Relaxed surfaces of Nd2O3 (P-3m1)

Miller indices refer to the conventional cell with roughly a = 3.9 Å, c = 6.0 Å. A slab's termination, or an adsorbate's site, needn't be the most stable one. Unless it was free, the lattice is the bulk crystal's, which may come from another functional.

A (01-11) slab (6 Nd and 9 O atoms), relaxed in r2SCAN:
15
Lattice="3.8506 0 0 -1.9253 6.8904 0 0 0 23.1777" pbc="T T F"
O 1.925 3.847 7.798
Nd 0 4.941 8.443
O 0 0.115 8.798
Nd 1.925 1.843 8.973
O 0 2.931 9.645
O 0 5.522 10.652
Nd 1.925 6.65 11.281
O 1.925 1.614 11.589
Nd 0 3.468 11.897
O 1.925 4.596 12.525
O 0 0.297 13.533
Nd 1.925 1.385 14.204
O 0 3.113 14.379
Nd 1.925 5.177 14.734
O 0 6.271 15.38

A (01-11) slab with C added as an adsorbate (1 C, 12 Nd and 18 O atoms, net moment 2 μB), relaxed in r2SCAN with the first 18 atoms held:
31
Lattice="1.9253 6.8904 0 -7.7013 0 0 0 0 23.1777" pbc="T T F"
O -5.776 3.847 6.548
O -1.925 3.847 6.548
Nd -3.851 4.941 7.193
Nd 0 4.941 7.193
O -3.851 0.115 7.548
O 0 0.115 7.548
Nd -5.776 1.843 7.723
Nd -1.925 1.843 7.723
O -3.851 2.931 8.395
O 0 2.931 8.395
O -3.851 5.522 9.402
O 0 5.522 9.402
Nd -5.776 6.65 10.031
Nd -1.925 6.65 10.031
O -5.776 1.614 10.339
O -1.925 1.614 10.339
Nd -3.851 3.468 10.647
Nd 0 3.468 10.647
O -5.784 4.599 11.333
O -1.917 4.585 11.292
O -3.873 0.255 12.312
O 0.017 0.364 12.312
Nd -1.982 1.319 13.021
Nd -5.726 1.354 13.044
O -0.033 3.22 13.044
O -3.801 3.088 13.123
Nd -1.973 5.12 13.542
Nd -5.757 5.212 13.562
O -0.029 6.211 14.101
O -3.839 6.246 14.174
C 0.045 2.916 14.341
